Relaxed surfaces of Pt4Ag5 (I4/mmm)

Miller indices refer to the conventional cell with roughly a = 8.7 Å, c = 3.9 Å. A slab's termination, or an adsorbate's site, needn't be the most stable one. Unless it was free, the lattice is the bulk crystal's, which may come from another functional.

A (301) slab (20 Ag and 16 Pt atoms), relaxed in RPBE:
36
Lattice="8.6806 0 0 4.2986 7.5415 0 0 0 21.625" pbc="T T F"
Ag 8.61 1.678 7.146
Ag 5.721 6.649 7.146
Ag 5.744 1.634 7.24
Ag 2.867 1.666 7.205
Ag 4.264 4.181 7.24
Pt 10.023 4.266 7.33
Pt 8.67 6.595 7.33
Pt 11.441 6.648 7.32
Pt 7.285 4.233 7.413
Ag 0.006 0.003 9.562
Ag 10.1 2.516 9.601
Pt 7.165 2.577 9.626
Pt 5.787 4.948 9.626
Ag 7.187 7.529 9.601
Ag 5.765 0.012 9.666
Pt 4.35 2.527 9.695
Ag 2.865 5.003 9.666
Pt 8.619 5.008 9.674
Pt 5.764 3.349 11.93
Pt 1.495 0.869 11.951
Pt 4.326 0.928 11.999
Ag 7.248 0.874 11.959
Pt 2.949 3.299 11.999
Ag 8.694 3.36 12.024
Ag 4.348 5.864 11.959
Ag 7.225 5.889 12.024
Ag 10.108 5.873 12.064
Pt 2.828 1.643 14.212
Pt 8.771 1.61 14.295
Pt 5.742 6.823 14.295
Pt 11.651 6.77 14.305
Ag 5.849 1.695 14.385
Ag 4.37 4.242 14.385
Ag 7.246 4.21 14.42
Ag 10.184 4.199 14.479
Ag 8.691 6.769 14.479

A (301) slab with O added as an adsorbate (20 Ag, 1 O and 16 Pt atoms), relaxed in RPBE with the first 18 atoms held:
37
Lattice="8.6806 0 0 4.2986 7.5415 0 0 0 21.625" pbc="T T F"
Ag 8.61 1.678 5.896
Ag 5.721 6.649 5.896
Ag 5.744 1.634 5.99
Ag 2.867 1.666 5.955
Ag 4.264 4.181 5.99
Pt 10.023 4.266 6.08
Pt 8.67 6.595 6.08
Pt 11.441 6.648 6.07
Pt 7.285 4.233 6.163
Ag 0.006 0.003 8.312
Ag 5.765 0.012 8.416
Pt 4.35 2.527 8.445
Ag 10.1 2.516 8.351
Pt 7.165 2.577 8.376
Pt 5.787 4.948 8.376
Ag 2.865 5.003 8.416
Pt 8.619 5.008 8.424
Ag 7.187 7.529 8.351
Pt 1.473 0.854 10.693
Ag 7.247 0.899 10.733
Pt 5.751 3.342 10.7
Ag 4.325 5.858 10.69
Pt 4.295 0.942 10.794
Pt 2.913 3.291 10.753
Ag 8.69 3.345 10.809
Ag 7.222 5.881 10.753
Ag 10.092 5.877 10.812
Pt 2.848 1.655 12.995
Pt 5.724 6.745 12.999
Pt 11.631 6.804 13.035
Ag 4.347 4.25 13.116
Pt 8.683 1.596 13.19
Ag 5.822 1.705 13.166
Ag 7.206 4.236 13.174
Ag 8.66 6.789 13.228
Ag 10.175 4.367 13.287
O 1.484 2.296 14.34

A (301) slab with O added as an adsorbate (20 Ag, 1 O and 16 Pt atoms), relaxed in RPBE with the first 18 atoms held:
37
Lattice="8.6806 0 0 4.2986 7.5415 0 0 0 21.625" pbc="T T F"
Ag 8.61 1.678 5.896
Ag 5.721 6.649 5.896
Ag 5.744 1.634 5.99
Ag 2.867 1.666 5.955
Ag 4.264 4.181 5.99
Pt 10.023 4.266 6.08
Pt 8.67 6.595 6.08
Pt 11.441 6.648 6.07
Pt 7.285 4.233 6.163
Ag 0.006 0.003 8.312
Ag 5.765 0.012 8.416
Pt 4.35 2.527 8.445
Ag 10.1 2.516 8.351
Pt 7.165 2.577 8.376
Pt 5.787 4.948 8.376
Ag 2.865 5.003 8.416
Pt 8.619 5.008 8.424
Ag 7.187 7.529 8.351
Ag 7.242 0.849 10.736
Pt 1.48 0.86 10.661
Pt 4.317 0.904 10.741
Pt 2.923 3.303 10.741
Pt 5.746 3.339 10.694
Ag 4.324 5.871 10.736
Ag 8.689 3.362 10.777
Ag 7.224 5.884 10.777
Ag 10.107 5.873 10.881
Pt 2.819 1.638 12.923
Pt 8.763 1.599 13.026
Pt 5.729 6.821 13.026
Ag 5.81 1.684 13.122
Ag 4.341 4.213 13.122
Ag 7.2 4.184 13.16
Ag 10.128 4.054 13.371
Ag 8.538 6.791 13.371
Pt 11.768 6.838 13.355
O 10.381 6.032 14.411

A (301) slab with O added as an adsorbate (20 Ag, 1 O and 16 Pt atoms), relaxed in RPBE with the first 18 atoms held:
37
Lattice="8.6806 0 0 4.2986 7.5415 0 0 0 21.625" pbc="T T F"
Ag 8.61 1.678 5.896
Ag 5.721 6.649 5.896
Ag 5.744 1.634 5.99
Ag 2.867 1.666 5.955
Ag 4.264 4.181 5.99
Pt 10.023 4.266 6.08
Pt 8.67 6.595 6.08
Pt 11.441 6.648 6.07
Pt 7.285 4.233 6.163
Ag 0.006 0.003 8.312
Ag 5.765 0.012 8.416
Pt 4.35 2.527 8.445
Ag 10.1 2.516 8.351
Pt 7.165 2.577 8.376
Pt 5.787 4.948 8.376
Ag 2.865 5.003 8.416
Pt 8.619 5.008 8.424
Ag 7.187 7.529 8.351
Pt 1.476 0.876 10.723
Ag 7.249 0.892 10.744
Pt 2.922 3.301 10.734
Pt 5.754 3.366 10.691
Ag 4.347 5.872 10.692
Pt 4.341 0.944 10.768
Ag 8.677 3.362 10.804
Ag 7.226 5.884 10.777
Ag 10.105 5.879 10.799
Pt 2.867 1.624 12.954
Pt 11.665 6.739 13.035
Pt 5.76 6.79 13.026
Ag 4.349 4.233 13.112
Pt 8.904 1.594 13.177
Ag 5.786 1.694 13.181
Ag 10.219 4.238 13.213
Ag 8.715 6.768 13.224
Ag 7.182 4.356 13.279
O 7.642 2.41 14.356

A (301) slab with O2H added as an adsorbate (20 Ag, 1 H, 2 O and 16 Pt atoms), relaxed in RPBE with the first 18 atoms held:
39
Lattice="8.6806 0 0 4.2986 7.5415 0 0 0 21.625" pbc="T T F"
Ag 8.61 1.678 5.896
Ag 5.721 6.649 5.896
Ag 5.744 1.634 5.99
Ag 2.867 1.666 5.955
Ag 4.264 4.181 5.99
Pt 10.023 4.266 6.08
Pt 8.67 6.595 6.08
Pt 11.441 6.648 6.07
Pt 7.285 4.233 6.163
Ag 0.006 0.003 8.312
Ag 5.765 0.012 8.416
Pt 4.35 2.527 8.445
Ag 10.1 2.516 8.351
Pt 7.165 2.577 8.376
Pt 5.787 4.948 8.376
Ag 2.865 5.003 8.416
Pt 8.619 5.008 8.424
Ag 7.187 7.529 8.351
Ag 7.245 0.874 10.735
Pt 2.932 3.285 10.747
Pt 5.756 3.343 10.707
Ag 4.348 5.854 10.703
Ag 7.218 5.894 10.749
Pt 1.441 0.891 10.785
Pt 4.321 0.913 10.751
Ag 8.68 3.347 10.778
Ag 10.1 5.863 10.799
Pt 2.877 1.597 12.987
Pt 5.771 6.746 13.043
Pt 11.662 6.711 13.041
Ag 4.369 4.206 13.141
Ag 7.231 4.233 13.141
Pt 8.821 1.577 13.176
Ag 5.831 1.656 13.151
Ag 10.218 4.188 13.206
Ag 8.711 6.729 13.237
O 8.501 2.051 15.107
O 7.134 1.76 15.585
H 7.246 0.843 15.909

A (301) slab with O2H added as an adsorbate (20 Ag, 1 H, 2 O and 16 Pt atoms), relaxed in RPBE with the first 18 atoms held:
39
Lattice="8.6806 0 0 4.2986 7.5415 0 0 0 21.625" pbc="T T F"
Ag 8.61 1.678 5.896
Ag 5.721 6.649 5.896
Ag 5.744 1.634 5.99
Ag 2.867 1.666 5.955
Ag 4.264 4.181 5.99
Pt 10.023 4.266 6.08
Pt 8.67 6.595 6.08
Pt 11.441 6.648 6.07
Pt 7.285 4.233 6.163
Ag 0.006 0.003 8.312
Ag 5.765 0.012 8.416
Pt 4.35 2.527 8.445
Ag 10.1 2.516 8.351
Pt 7.165 2.577 8.376
Pt 5.787 4.948 8.376
Ag 2.865 5.003 8.416
Pt 8.619 5.008 8.424
Ag 7.187 7.529 8.351
Ag 7.238 0.877 10.708
Pt 2.929 3.302 10.737
Pt 5.756 3.343 10.703
Ag 4.346 5.867 10.73
Pt 1.487 0.811 10.784
Pt 4.307 0.92 10.752
Ag 8.694 3.356 10.753
Ag 7.207 5.885 10.784
Ag 10.094 5.876 10.808
Pt 2.805 1.726 12.983
Pt 8.717 1.68 13.047
Pt 11.615 6.803 13.05
Ag 5.815 1.712 13.143
Ag 7.242 4.182 13.146
Ag 4.322 4.253 13.126
Ag 10.157 4.242 13.246
Ag 8.692 6.811 13.224
Pt 5.741 6.897 13.18
O 5.8 6.253 15.093
O 7.082 6.538 15.756
H 6.876 7.396 16.181
